Relaxed structures from a DFT study of these cases:
- tetrakis(dimethylamido)hafnium adsorbed on a full inhibitor layer of butanethiol (bound by BuSH → C4H9S* + ½ H2; 6.1 per nm²) on bare Co(0001)
- the reaction Hf(NMe2)4 → Hf(NMe2)3* + NMe2* (Hf(NMe2)4 = tetrakis(dimethylamido)hafnium) at a full inhibitor layer of butanethiol (bound by BuSH → C4H9S* + ½ H2; 6.1 per nm²) on bare Co(0001)
- the reaction [C4H9S]* + Hf(NMe2)4 → NMe2* + [C4H9S]Hf(NMe2)3 (Hf(NMe2)4 = tetrakis(dimethylamido)hafnium) at a full inhibitor layer of butanethiol (bound by BuSH → C4H9S* + ½ H2; 6.1 per nm²) on bare Co(0001)
- the reaction Hf(NMe2)4 → C8H23HfN4* + H* (by C-H scission; Hf(NMe2)4 = tetrakis(dimethylamido)hafnium) at a full inhibitor layer of butanethiol (bound by BuSH → C4H9S* + ½ H2; 6.1 per nm²) on bare Co(0001)
- tetrakis(dimethylamido)hafnium adsorbed on a full inhibitor layer of butanethiol (bound by BuSH → C4H9S* + ½ H2; 6.1 per nm²), less one molecule per cell, on bare Co(0001)
- the reaction Hf(NMe2)4 → C8H23HfN4* + H* (by C-H scission; Hf(NMe2)4 = tetrakis(dimethylamido)hafnium) at a full inhibitor layer of butanethiol (bound by BuSH → C4H9S* + ½ H2; 6.1 per nm²), less one molecule per cell, on bare Co(0001)
- the reaction [C4H9S]* + Hf(NMe2)4 → NMe2* + [C4H9S]Hf(NMe2)3 (Hf(NMe2)4 = tetrakis(dimethylamido)hafnium) at a full inhibitor layer of butanethiol (bound by BuSH → C4H9S* + ½ H2; 6.1 per nm²), less one molecule per cell, on bare Co(0001)
- the reaction Hf(NMe2)4 → Hf(NMe2)3* + NMe2* (Hf(NMe2)4 = tetrakis(dimethylamido)hafnium) at a full inhibitor layer of butanethiol (bound by BuSH → C4H9S* + ½ H2; 6.1 per nm²), less one molecule per cell, on bare Co(0001)

They can include metastable forms and reference structures, such as a clean host or a free molecule. Learned potentials proposed many of the starting structures, and made any amorphous part.

A slab (C40Co112H96HfN4S8, net moment 200.5 μB), relaxed in r2SCAN+rVV10 with the first 56 atoms held:
261
Lattice="13.0347 0 0 -6.5174 11.2884 0 0 0 35" pbc="T T F"
Co 3.724 0.537 6
Co 10.242 0.537 6
Co -0.466 1.344 6
Co 6.052 1.344 6
Co 1.862 2.15 6
Co 8.38 2.15 6
Co 4.19 2.957 6
Co 10.707 2.957 6
Co 0 3.763 6
Co 6.517 3.763 6
Co 2.328 4.569 6
Co 8.845 4.569 6
Co -1.862 5.375 6
Co 4.655 5.375 6
Co 0.465 6.182 6
Co 6.983 6.182 6
Co -3.724 6.988 6
Co 2.793 6.988 6
Co -1.397 7.794 6
Co 5.121 7.794 6
Co 0.931 8.601 6
Co 7.448 8.601 6
Co -3.259 9.407 6
Co 3.259 9.407 6
Co -0.931 10.213 6
Co 5.586 10.213 6
Co -5.121 11.02 6
Co 1.397 11.02 6
Co 5.121 0.269 8.001
Co 11.638 0.269 8.001
Co 0.931 1.075 8.001
Co 7.448 1.075 8.001
Co 3.259 1.881 8.001
Co 9.776 1.881 8.001
Co -0.931 2.688 8.001
Co 5.586 2.688 8.001
Co 1.397 3.494 8.001
Co 7.914 3.494 8.001
Co 3.724 4.3 8.001
Co 10.242 4.3 8.001
Co -0.465 5.107 8.001
Co 6.052 5.107 8.001
Co 1.862 5.913 8.001
Co 8.38 5.913 8.001
Co -2.328 6.719 8.001
Co 4.19 6.719 8.001
Co 0 7.526 8.001
Co 6.517 7.526 8.001
Co -4.19 8.332 8.001
Co 2.328 8.332 8.001
Co -1.862 9.138 8.001
Co 4.655 9.138 8.001
Co 0.466 9.945 8.001
Co 6.983 9.945 8.001
Co -3.724 10.751 8.001
Co 2.793 10.751 8.001
Co 10.258 0.545 10.046
Co 10.722 2.958 10.043
Co 0.933 8.598 10.047
Co 3.27 9.404 10.044
Co 1.409 11.033 10.036
Co 3.737 0.551 10.087
Co -0.455 1.349 10.085
Co 6.066 1.354 10.072
Co 1.876 2.153 10.063
Co 8.394 2.169 10.073
Co 4.195 2.967 10.06
Co -0.005 3.778 10.059
Co 6.527 3.778 10.052
Co 2.32 4.579 10.052
Co 8.835 4.585 10.054
Co -1.863 5.394 10.061
Co 4.672 5.389 10.062
Co 0.469 6.201 10.089
Co 6.998 6.186 10.072
Co -3.711 7.004 10.07
Co 2.805 6.978 10.074
Co -1.392 7.81 10.101
Co 5.124 7.798 10.069
Co 7.453 8.605 10.071
Co -3.246 9.4 10.082
Co -0.935 10.23 10.074
Co 5.596 10.203 10.071
Co -5.116 11.025 10.059
Co 3.718 4.31 11.942
Co 10.225 4.299 11.928
Co 0.5 9.95 11.947
Co 2.788 10.742 11.936
Co 5.177 0.292 12.048
Co 11.617 0.272 12.009
Co 0.988 1.079 12.018
Co 7.475 1.059 11.979
Co 3.276 1.911 12.045
Co 9.827 1.877 12.017
Co -0.948 2.696 12.024
Co 5.592 2.707 11.999
Co 1.373 3.491 12.001
Co 7.924 3.493 12.024
Co -0.468 5.103 12.002
Co 6.04 5.09 12.026
Co 1.862 5.88 12.046
Co 8.431 5.958 12.03
Co -2.313 6.709 12.046
Co 4.196 6.729 12.038
Co 6.502 7.521 11.993
Co -4.224 8.346 12.028
Co 2.309 8.331 11.972
Co 4.601 9.118 12.026
Co 6.999 9.979 12.02
Co -3.723 10.774 11.995
Co 0.005 7.585 12.064
Co -1.813 9.216 12.077
S 4.643 1.707 13.809
S 0.426 2.383 13.768
S 8.662 2.37 13.841
S -0.868 6.483 13.772
S -3.344 9.393 13.797
S 5.495 10.057 13.808
S 7.175 5.727 13.85
S 3.097 6.16 13.894
H 9.612 4.392 14.771
H 7.323 7.952 14.818
H 11.492 0.885 14.881
H 3.202 8.349 14.934
H 3.577 11.078 14.862
H 2.79 0.2 14.952
H 6.237 3.021 15.047
H 4.646 3.803 14.998
H 5.682 7.287 14.951
H 1.564 7.661 15.021
H 10.634 2.971 15.091
H 2.232 3.249 15.105
C 9.608 3.349 15.102
H 0.836 4.343 15.1
C 6.744 7.06 15.066
H -5.082 10.352 15.129
C 4.65 11.145 15.058
C 5.166 2.856 15.174
C 1.146 3.301 15.21
C 2.628 7.443 15.152
C -3.994 10.453 15.177
H -2.677 6.792 15.332
C -1.609 7.023 15.377
H -1.496 8.108 15.382
H 7.939 3.612 16.408
C 5.026 10.666 16.445
H 0.954 1.622 16.53
H 3.763 1.986 16.543
C 4.827 2.251 16.522
H -0.44 2.684 16.516
C 0.657 2.676 16.503
C 8.946 3.188 16.455
H -1.106 5.292 16.542
H 8.137 6.266 16.49
H 0.149 6.518 16.504
C 7.075 6.539 16.454
C 2.946 6.88 16.527
H 4.82 9.593 16.526
C -3.424 9.99 16.505
H -2.338 10.145 16.513
H 6.515 5.614 16.638
C -0.935 6.374 16.566
H 4.018 6.651 16.577
H -3.583 8.91 16.614
H 6.107 10.777 16.578
H 5.382 1.314 16.654
H 8.825 2.121 16.678
H 2.433 5.918 16.652
H 9.778 4.938 17.377
H 7.324 8.471 17.369
H 3.219 11.275 17.444
H 11.002 1.199 17.453
H 4.576 4.131 17.543
H 5.714 7.813 17.528
H 3.03 8.789 17.526
C 10.818 0.124 17.558
H 2.642 0.497 17.608
H 10.764 3.505 17.561
C 9.727 3.863 17.574
C 6.775 7.544 17.56
C 5.134 3.196 17.681
C 1.186 3.397 17.738
H 2.281 3.421 17.703
H 6.194 3.467 17.654
H 0.86 4.442 17.71
C 2.573 7.805 17.681
H 1.49 7.978 17.683
H -5.141 10.579 17.657
C -4.054 10.71 17.693
H -2.552 6.92 17.881
C -1.456 6.962 17.877
H -1.201 8.027 17.914
H 0.18 10.838 18.628
C 9.123 3.616 18.947
C 7.124 7.002 18.94
C 4.743 10.946 18.939
C 4.799 2.582 19.034
C 0.723 2.75 19.037
H 8.095 3.984 19.003
H 8.184 6.736 18.999
C 3.014 7.233 19.023
C -3.524 10.206 19.026
H 1.086 1.721 19.115
H 3.736 2.337 19.103
H -0.37 2.715 19.093
H -1.149 5.185 19.079
C -0.913 6.251 19.108
H 4.099 7.1 19.053
H -3.612 9.119 19.098
H 4.548 9.878 19.074
H 5.816 11.105 19.077
H 5.358 1.656 19.195
H 9.104 2.547 19.175
H 6.548 6.099 19.161
H 0.174 6.347 19.169
H 2.563 6.251 19.196
H -2.469 10.466 19.151
H 1.733 10.331 19.305
H 7.736 0.736 19.435
C 0.868 10.99 19.477
H 10.739 0.197 19.732
H 9.697 4.115 19.731
H 6.918 7.732 19.726
H 1.083 3.298 19.911
H 5.036 3.258 19.859
H 2.735 7.883 19.854
H -4.073 10.64 19.865
H -1.334 6.663 20.028
H -0.933 9.098 20.017
H 0.625 8.628 20.712
N 0.225 10.714 20.744
C -0.214 9.334 20.813
H 3.744 0.766 21.065
H 9.966 2.088 21.306
H 8.406 4.046 21.696
H 3.212 2.3 21.771
H -0.703 9.123 21.77
H 9.515 0.524 21.991
C 3.611 1.301 22.005
C 9.478 1.608 22.166
N 8.108 2.052 22.332
Hf 6.711 0.586 22.427
C 8.007 3.478 22.547
H 2.842 0.777 22.595
N 4.865 1.38 22.713
H 6.963 3.768 22.679
H 10.094 1.817 23.054
H 8.564 3.797 23.441
H 4.421 3.133 23.824
C 4.735 2.089 23.972
H -1.445 10.027 24.063
N 0.552 10.685 24.05
H 2.565 11.174 24.391
H 5.69 2.109 24.512
H -0.269 8.791 24.547
H 3.997 1.613 24.637
C -0.507 9.865 24.603
H 2.148 9.498 24.779
C 1.779 10.535 24.798
H -0.694 10.102 25.662
H 1.646 10.81 25.856
